Relaxed surfaces of Tc3P (I-4)

Miller indices refer to the conventional cell with roughly a = 9.6 Å, c = 4.7 Å. A slab's termination, or an adsorbate's site, needn't be the most stable one. Unless it was free, the lattice is the bulk crystal's, which may come from another functional.

A (110) slab (8 P and 24 Tc atoms), relaxed in r2SCAN with the first 12 atoms held:
32
Lattice="4.7273 0 0 2.3637 6.7527 0 0 0 26.5442" pbc="T T F"
Tc 3.717 0.114 11.212
P 2.35 2.196 11.637
Tc 4.664 2.548 12.1
P 4.741 5.012 12.092
Tc 2.427 4.548 12.444
Tc 1.236 0.291 12.572
Tc 5.963 6.462 13.973
Tc 2.427 2.204 14.1
Tc 4.664 4.205 14.444
P 4.741 1.741 14.452
P 2.35 4.557 14.907
Tc 3.717 6.638 15.332
Tc 1.344 0.034 7.475
P 2.67 1.977 7.467
Tc 5.015 2.52 7.681
P 4.999 4.858 7.723
Tc 2.62 4.348 7.772
Tc 3.834 0.036 8.553
Tc 3.433 2.755 9.682
Tc 0.99 1.38 9.853
Tc 5.777 4.132 9.98
Tc 3.362 5.493 9.991
Tc 3.362 1.259 16.553
Tc 1.05 2.621 16.564
Tc 5.717 5.373 16.691
Tc 3.433 3.997 16.862
Tc 3.834 6.717 17.991
P 4.999 1.895 18.821
Tc 2.62 2.405 18.772
Tc 5.015 4.233 18.863
P 2.67 4.776 19.077
Tc 6.071 6.719 19.069

A (110) slab (8 P and 24 Tc atoms), relaxed in r2SCAN with the first 16 atoms held:
32
Lattice="4.7273 0 0 2.3637 6.7527 0 0 0 26.5442" pbc="T T F"
Tc 1.344 0.034 6.225
P 2.67 1.977 6.217
Tc 5.015 2.52 6.431
Tc 2.62 4.348 6.522
P 4.999 4.858 6.473
Tc 3.834 0.036 7.303
Tc 3.433 2.755 8.432
Tc 0.99 1.38 8.603
Tc 5.777 4.132 8.73
Tc 3.362 5.493 8.741
Tc 3.717 0.114 9.962
P 2.35 2.196 10.387
P 4.741 5.012 10.842
Tc 4.664 2.548 10.85
Tc 2.427 4.548 11.194
Tc 1.236 0.291 11.322
Tc 5.967 6.529 12.702
Tc 2.401 2.26 12.949
Tc 4.729 4.136 13.128
P 4.751 1.742 13.298
P 2.368 4.636 13.542
Tc 3.753 6.61 14.132
Tc 3.339 1.211 15.357
Tc 1.003 2.57 15.377
Tc 5.693 5.297 15.423
Tc 3.383 3.911 15.504
Tc 3.81 6.645 16.745
Tc 2.581 2.34 17.529
P 4.963 1.815 17.631
Tc 4.954 4.156 17.565
P 2.613 4.698 17.72
Tc 6.034 6.636 17.833

A (110) slab with N added as an adsorbate (1 N, 16 P and 48 Tc atoms), relaxed in r2SCAN with the first 32 atoms held:
65
Lattice="2.3637 6.7527 0 -9.4547 0 0 0 0 26.5442" pbc="T T F"
Tc -8.111 0.034 6.225
Tc -3.383 0.034 6.225
P -6.784 1.977 6.217
P -2.057 1.977 6.217
Tc -4.44 2.52 6.431
Tc 0.288 2.52 6.431
Tc -6.835 4.348 6.522
Tc -2.107 4.348 6.522
P -4.456 4.858 6.473
P 0.272 4.858 6.473
Tc -5.621 0.036 7.303
Tc -0.894 0.036 7.303
Tc -6.022 2.755 8.432
Tc -1.294 2.755 8.432
Tc -8.465 1.38 8.603
Tc -3.737 1.38 8.603
Tc -3.678 4.132 8.73
Tc 1.05 4.132 8.73
Tc -6.093 5.493 8.741
Tc -1.366 5.493 8.741
Tc -5.737 0.114 9.962
Tc -1.01 0.114 9.962
P -7.105 2.196 10.387
P -2.378 2.196 10.387
P -4.713 5.012 10.842
P 0.014 5.012 10.842
Tc -4.79 2.548 10.85
Tc -0.063 2.548 10.85
Tc -7.028 4.548 11.194
Tc -2.301 4.548 11.194
Tc -8.219 0.291 11.322
Tc -3.492 0.291 11.322
Tc -3.507 6.515 12.721
Tc 1.236 6.508 12.691
Tc -2.314 2.251 12.946
Tc -7.061 2.235 12.991
Tc 0.009 4.11 13.132
P -4.683 1.723 13.235
Tc -4.737 4.146 13.189
P 0.028 1.717 13.255
P -7.097 4.619 13.539
P -2.36 4.632 13.528
Tc -0.96 6.586 14.132
Tc -5.744 6.59 14.211
Tc -6.094 1.216 15.328
Tc -3.734 2.534 15.337
Tc -1.356 1.208 15.357
Tc -8.465 2.517 15.394
Tc -3.775 5.285 15.425
Tc 0.992 5.285 15.437
Tc -1.341 3.929 15.485
Tc -6.087 3.963 15.549
Tc -1.046 6.628 16.733
Tc -5.739 6.66 16.749
Tc -2.199 2.341 17.488
Tc -6.929 2.37 17.528
P -4.585 1.776 17.564
Tc -4.556 4.112 17.581
Tc 0.179 4.144 17.555
P 0.164 1.807 17.688
P -2.211 4.718 17.656
P -6.895 4.716 17.806
Tc 1.218 6.635 17.817
Tc -3.532 6.636 18.264
N -3.8 6.664 19.872

A (110) slab with N added as an adsorbate (1 N, 16 P and 48 Tc atoms), relaxed in r2SCAN with the first 32 atoms held:
65
Lattice="2.3637 6.7527 0 -9.4547 0 0 0 0 26.5442" pbc="T T F"
Tc -8.111 0.034 6.225
Tc -3.383 0.034 6.225
P -6.784 1.977 6.217
P -2.057 1.977 6.217
Tc -4.44 2.52 6.431
Tc 0.288 2.52 6.431
Tc -6.835 4.348 6.522
Tc -2.107 4.348 6.522
P -4.456 4.858 6.473
P 0.272 4.858 6.473
Tc -5.621 0.036 7.303
Tc -0.894 0.036 7.303
Tc -6.022 2.755 8.432
Tc -1.294 2.755 8.432
Tc -8.465 1.38 8.603
Tc -3.737 1.38 8.603
Tc -3.678 4.132 8.73
Tc 1.05 4.132 8.73
Tc -6.093 5.493 8.741
Tc -1.366 5.493 8.741
Tc -5.737 0.114 9.962
Tc -1.01 0.114 9.962
P -7.105 2.196 10.387
P -2.378 2.196 10.387
P -4.713 5.012 10.842
P 0.014 5.012 10.842
Tc -4.79 2.548 10.85
Tc -0.063 2.548 10.85
Tc -7.028 4.548 11.194
Tc -2.301 4.548 11.194
Tc -8.219 0.291 11.322
Tc -3.492 0.291 11.322
Tc -3.507 6.507 12.714
Tc 1.239 6.504 12.694
Tc -7.049 2.228 12.983
Tc -2.311 2.251 12.961
Tc 0.023 4.118 13.121
Tc -4.731 4.125 13.174
P -4.68 1.712 13.251
P 0.033 1.719 13.253
P -7.083 4.599 13.541
P -2.359 4.635 13.543
Tc -0.954 6.587 14.135
Tc -5.744 6.571 14.189
Tc -6.083 1.205 15.339
Tc -1.323 1.177 15.346
Tc -8.434 2.495 15.389
Tc -3.735 2.531 15.359
Tc -1.325 3.846 15.449
Tc 1.022 5.268 15.42
Tc -3.754 5.264 15.452
Tc -6.045 3.923 15.56
Tc -5.753 6.656 16.683
Tc -0.999 6.67 16.731
Tc -6.905 2.322 17.547
Tc -2.15 2.311 17.501
Tc 0.197 4.131 17.536
P -2.148 4.685 17.517
P -4.538 1.782 17.673
Tc -4.543 4.129 17.685
P -6.912 4.678 17.749
P 0.217 1.799 17.763
Tc 1.256 6.632 17.811
Tc -3.54 6.545 18.072
N -4.283 5.511 19.246

A (110) slab with O added as an adsorbate (1 O, 16 P and 48 Tc atoms), relaxed in r2SCAN with the first 32 atoms held:
65
Lattice="2.3637 6.7527 0 -9.4547 0 0 0 0 26.5442" pbc="T T F"
Tc -8.111 0.034 6.225
Tc -3.383 0.034 6.225
P -6.784 1.977 6.217
P -2.057 1.977 6.217
Tc -4.44 2.52 6.431
Tc 0.288 2.52 6.431
Tc -6.835 4.348 6.522
Tc -2.107 4.348 6.522
P -4.456 4.858 6.473
P 0.272 4.858 6.473
Tc -5.621 0.036 7.303
Tc -0.894 0.036 7.303
Tc -6.022 2.755 8.432
Tc -1.294 2.755 8.432
Tc -8.465 1.38 8.603
Tc -3.737 1.38 8.603
Tc -3.678 4.132 8.73
Tc 1.05 4.132 8.73
Tc -6.093 5.493 8.741
Tc -1.366 5.493 8.741
Tc -5.737 0.114 9.962
Tc -1.01 0.114 9.962
P -7.105 2.196 10.387
P -2.378 2.196 10.387
P -4.713 5.012 10.842
P 0.014 5.012 10.842
Tc -4.79 2.548 10.85
Tc -0.063 2.548 10.85
Tc -7.028 4.548 11.194
Tc -2.301 4.548 11.194
Tc -8.219 0.291 11.322
Tc -3.492 0.291 11.322
Tc -3.489 6.507 12.691
Tc 1.218 6.515 12.718
Tc -7.04 2.248 12.938
Tc -2.336 2.236 12.986
Tc -4.72 4.107 13.126
P 0.039 1.727 13.245
Tc -0.013 4.148 13.179
P -4.703 1.715 13.261
P -7.093 4.626 13.533
P -2.371 4.619 13.54
Tc -5.685 6.585 14.12
Tc -1.011 6.591 14.203
Tc -1.373 1.209 15.326
Tc -8.457 2.55 15.321
Tc -6.098 1.191 15.361
Tc -3.743 2.509 15.392
Tc -3.748 5.273 15.435
Tc 0.963 5.293 15.428
Tc -6.068 3.892 15.473
Tc -1.36 3.952 15.539
Tc -5.803 6.619 16.741
Tc -0.969 6.661 16.771
P 0.133 1.775 17.524
Tc -6.939 2.329 17.491
Tc -2.203 2.358 17.528
Tc -4.562 4.132 17.554
Tc 0.159 4.112 17.579
P -6.951 4.707 17.616
P -4.572 1.793 17.674
P -2.176 4.707 17.789
Tc -3.517 6.621 17.801
Tc 1.19 6.632 18.256
O 0.952 6.595 19.913

A (110) slab with O added as an adsorbate (1 O, 16 P and 48 Tc atoms), relaxed in r2SCAN with the first 32 atoms held:
65
Lattice="2.3637 6.7527 0 -9.4547 0 0 0 0 26.5442" pbc="T T F"
Tc -8.111 0.034 6.225
Tc -3.383 0.034 6.225
P -6.784 1.977 6.217
P -2.057 1.977 6.217
Tc -4.44 2.52 6.431
Tc 0.288 2.52 6.431
Tc -6.835 4.348 6.522
Tc -2.107 4.348 6.522
P -4.456 4.858 6.473
P 0.272 4.858 6.473
Tc -5.621 0.036 7.303
Tc -0.894 0.036 7.303
Tc -6.022 2.755 8.432
Tc -1.294 2.755 8.432
Tc -8.465 1.38 8.603
Tc -3.737 1.38 8.603
Tc -3.678 4.132 8.73
Tc 1.05 4.132 8.73
Tc -6.093 5.493 8.741
Tc -1.366 5.493 8.741
Tc -5.737 0.114 9.962
Tc -1.01 0.114 9.962
P -7.105 2.196 10.387
P -2.378 2.196 10.387
P -4.713 5.012 10.842
P 0.014 5.012 10.842
Tc -4.79 2.548 10.85
Tc -0.063 2.548 10.85
Tc -7.028 4.548 11.194
Tc -2.301 4.548 11.194
Tc -8.219 0.291 11.322
Tc -3.492 0.291 11.322
Tc -3.489 6.527 12.703
Tc 1.237 6.516 12.703
Tc -2.326 2.245 12.916
Tc -7.056 2.249 12.978
Tc -0.004 4.123 13.14
Tc -4.741 4.164 13.153
P -4.703 1.746 13.289
P 0.017 1.739 13.283
P -7.096 4.622 13.547
P -2.367 4.621 13.541
Tc -0.966 6.599 14.121
Tc -5.725 6.621 14.167
Tc -3.705 2.629 15.305
Tc -6.114 1.221 15.369
Tc -1.386 1.211 15.354
Tc -8.453 2.559 15.399
Tc -3.771 5.313 15.397
Tc 0.975 5.322 15.432
Tc -6.095 3.921 15.519
Tc -1.325 3.959 15.521
Tc -5.702 6.651 16.701
Tc -0.977 6.619 16.762
P -4.508 1.847 17.413
Tc -2.172 2.367 17.502
P 0.183 1.83 17.629
Tc -6.897 2.317 17.605
Tc -4.501 4.208 17.566
Tc 0.214 4.175 17.589
P -6.845 4.689 17.777
P -2.146 4.738 17.756
Tc 1.28 6.638 17.817
Tc -3.505 6.704 18.052
O -6.561 1.089 19.287

A (110) slab (16 P and 48 Tc atoms), relaxed in r2SCAN with the first 32 atoms held:
64
Lattice="2.3637 6.7527 0 -9.4547 0 0 0 0 26.5442" pbc="T T F"
Tc -8.111 0.034 6.225
Tc -3.383 0.034 6.225
P -6.784 1.977 6.217
P -2.057 1.977 6.217
Tc -4.44 2.52 6.431
Tc 0.288 2.52 6.431
Tc -6.835 4.348 6.522
Tc -2.107 4.348 6.522
P -4.456 4.858 6.473
P 0.272 4.858 6.473
Tc -5.621 0.036 7.303
Tc -0.894 0.036 7.303
Tc -6.022 2.755 8.432
Tc -1.294 2.755 8.432
Tc -8.465 1.38 8.603
Tc -3.737 1.38 8.603
Tc -3.678 4.132 8.73
Tc 1.05 4.132 8.73
Tc -6.093 5.493 8.741
Tc -1.366 5.493 8.741
Tc -5.737 0.114 9.962
Tc -1.01 0.114 9.962
P -7.105 2.196 10.387
P -2.378 2.196 10.387
P -4.713 5.012 10.842
P 0.014 5.012 10.842
Tc -4.79 2.548 10.85
Tc -0.063 2.548 10.85
Tc -7.028 4.548 11.194
Tc -2.301 4.548 11.194
Tc -8.219 0.291 11.322
Tc -3.492 0.291 11.322
Tc -3.485 6.525 12.703
Tc 1.242 6.524 12.704
Tc -7.046 2.255 12.948
Tc -2.318 2.254 12.946
Tc -4.718 4.134 13.13
Tc 0.008 4.134 13.129
P -4.694 1.738 13.292
P 0.034 1.737 13.288
P -7.079 4.628 13.543
P -2.352 4.63 13.542
Tc -5.698 6.603 14.139
Tc -0.968 6.603 14.14
Tc -6.096 1.214 15.348
Tc -1.367 1.215 15.35
Tc -8.437 2.568 15.377
Tc -3.708 2.568 15.376
Tc -3.745 5.295 15.423
Tc 0.984 5.297 15.424
Tc -6.054 3.916 15.511
Tc -1.327 3.921 15.513
Tc -0.903 6.65 16.74
Tc -5.632 6.65 16.739
Tc -6.857 2.345 17.526
Tc -2.129 2.347 17.528
P -4.475 1.817 17.631
P 0.25 1.818 17.63
Tc -4.483 4.156 17.566
Tc 0.245 4.157 17.568
P -6.825 4.703 17.726
P -2.096 4.703 17.732
Tc -3.407 6.64 17.83
Tc 1.323 6.641 17.832
